Relaxed structures: MgRuPb2O6

In MgRuPb2O6, one Pb atom in 6 was replaced by Ga or Sb. All runs used one cell of 30 atoms, in which the atoms and the lattice relaxed.

MgRuPb2O6 (C2/m), spin-polarized, relaxed in r2SCAN:
{"group": "C2/m", "cell": {"a": 9.62, "b": 5.566, "c": 5.638, "beta": 125.43}, "sites": [["Mg", "2a", 0, 0, 0], ["O", "4i", 0.238, 0.5, 0.8151], ["O", "8j", 0.0456, 0.257, 0.3075], ["Pb", "4i", 0.2497, 0.5, 0.2642], ["Ru", "2d", 0, 0.5, 0.5]]}

Ga substituting for Pb in MgRuPb2O6 (C2/m), 1 in 6, spin-polarized, relaxed in r2SCAN:
30
Lattice="-3.1553 0 4.3989 6.3797 0 4.5482 -4.7675 8.5076 -0.0747" pbc="T T T"
Mg 0.017 0 0.032
Pb -3.25 5.846 1.079
O -5.27 7.271 1.645
O -0.502 1.237 1.72
Ru -1.576 2.826 2.244
O -2.516 4.412 2.832
O -2.937 7.273 2.991
Ga 0.196 0 3.138
O 1.83 1.235 3.066
Pb 0.045 5.526 3.321
O -2.653 1.728 3.41
O -5.087 5.42 3.604
O 4.391 0 3.725
O -0.319 3.088 3.678
Mg -3.147 5.692 4.378
Mg 1.62 2.816 4.452
O -0.918 0 4.742
O 3.527 2.582 5.345
O -1.241 5.926 5.27
O -3.597 3.922 5.475
O 1.17 4.585 5.55
Pb -1.638 2.661 5.553
Pb 3.23 0 5.703
O -3.752 7.074 5.781
O 1.016 1.434 5.855
Ru 0.045 0 6.598
Ru 0.036 5.682 6.718
O -0.904 4.095 7.306
Pb 1.657 2.982 7.794
O -1.041 6.78 7.884

Ga substituting for Pb in MgRuPb2O6 (C2/m), 1 in 6, spin-polarized, relaxed in PBEsol (doubtful):
30
Lattice="-3.1468 0 4.4062 6.3295 0 4.5321 -4.7381 8.4591 -0.0629" pbc="T T T"
Mg 0.013 0 0.033
Pb -3.22 5.812 1.088
O -5.244 7.227 1.64
O -0.506 1.232 1.703
Ru -1.568 2.808 2.23
O -2.509 4.368 2.846
O -2.922 7.231 3.022
Ga 0.185 0 3.148
O 1.816 1.228 3.085
Pb 0.043 5.482 3.308
O -2.676 1.701 3.357
O -0.317 3.063 3.642
O -5.055 5.396 3.579
O 4.342 0 3.738
Mg 1.602 2.796 4.45
Mg -3.136 5.663 4.387
O -0.927 0 4.761
O -1.229 5.896 5.245
O 3.51 2.563 5.308
O -3.605 3.934 5.508
Pb -1.629 2.647 5.557
O 1.134 4.525 5.57
Pb 3.19 0 5.725
O -3.73 7.015 5.842
O 1.008 1.444 5.905
Ru 0.02 0 6.631
Ru 0.023 5.651 6.7
O -0.918 4.091 7.315
Pb 1.634 2.977 7.777
O -1.085 6.758 7.826

Sb substituting for Pb in MgRuPb2O6 (C2/m), 1 in 6, spin-polarized, relaxed in r2SCAN:
30
Lattice="-3.2676 0 4.6313 6.3517 0 4.6048 -4.8097 8.4128 0.0133" pbc="T T T"
O 1.599 0 1.192
Pb -3.22 5.634 1.168
O -0.564 4.073 1.286
O -0.575 1.358 1.526
Ru -1.64 2.817 2.326
Ru 3.222 0 2.356
Sb 0.325 0 2.903
O -2.641 4.251 3.132
O 2.022 1.31 3.308
O -2.676 1.558 3.331
O -2.788 7.102 3.321
Pb 0.006 5.465 3.445
O -0.341 2.963 3.73
O -5.151 5.449 3.743
O 4.479 0 3.772
Mg 1.538 2.787 4.631
Mg -3.272 5.626 4.644
O 3.446 2.702 5.475
O -1.364 5.711 5.488
Pb 3.123 0 5.77
Pb -1.678 2.778 5.786
O 0.978 4.34 5.904
O 0.837 1.397 6.076
O -3.973 7.016 6.09
O 0.967 7.055 6.144
Ru -0.098 5.596 6.944
O -1.099 4.161 7.75
O -1.134 6.855 7.949
Pb 1.548 2.947 8.063
Mg 3.116 0 9.121

Sb substituting for Pb in MgRuPb2O6 (C2/m), 1 in 6, spin-polarized, relaxed in PBEsol (doubtful):
30
Lattice="-3.2504 0 4.6062 6.2821 0 4.5543 -4.7663 8.3441 0.026" pbc="T T T"
Pb -3.213 5.64 1.169
O -0.518 1.288 1.599
Ru 3.121 0 2.282
Ru -1.617 2.783 2.311
O -2.611 4.242 3.066
Sb 0.142 0 3.164
O 1.89 1.283 3.194
O -2.877 7.061 3.22
O -2.691 1.547 3.334
Pb -0.005 5.457 3.391
O -0.356 2.915 3.728
O 4.334 0 3.767
O -5.123 5.429 3.754
Mg 1.527 2.777 4.584
Mg -3.239 5.567 4.61
O 3.432 2.617 5.404
O -1.334 5.727 5.43
O -1.406 0 5.498
Pb -1.698 2.704 5.75
Pb 3.048 0 5.791
O 0.993 4.348 5.844
O -3.774 3.996 5.87
O 0.877 1.388 6.044
O -3.889 6.957 6.07
O 0.998 7.056 6.179
Ru -0.101 5.561 6.891
O -1.095 4.102 7.646
O -1.175 6.797 7.914
Pb 1.511 2.887 7.972
Mg 3.019 0 9.126
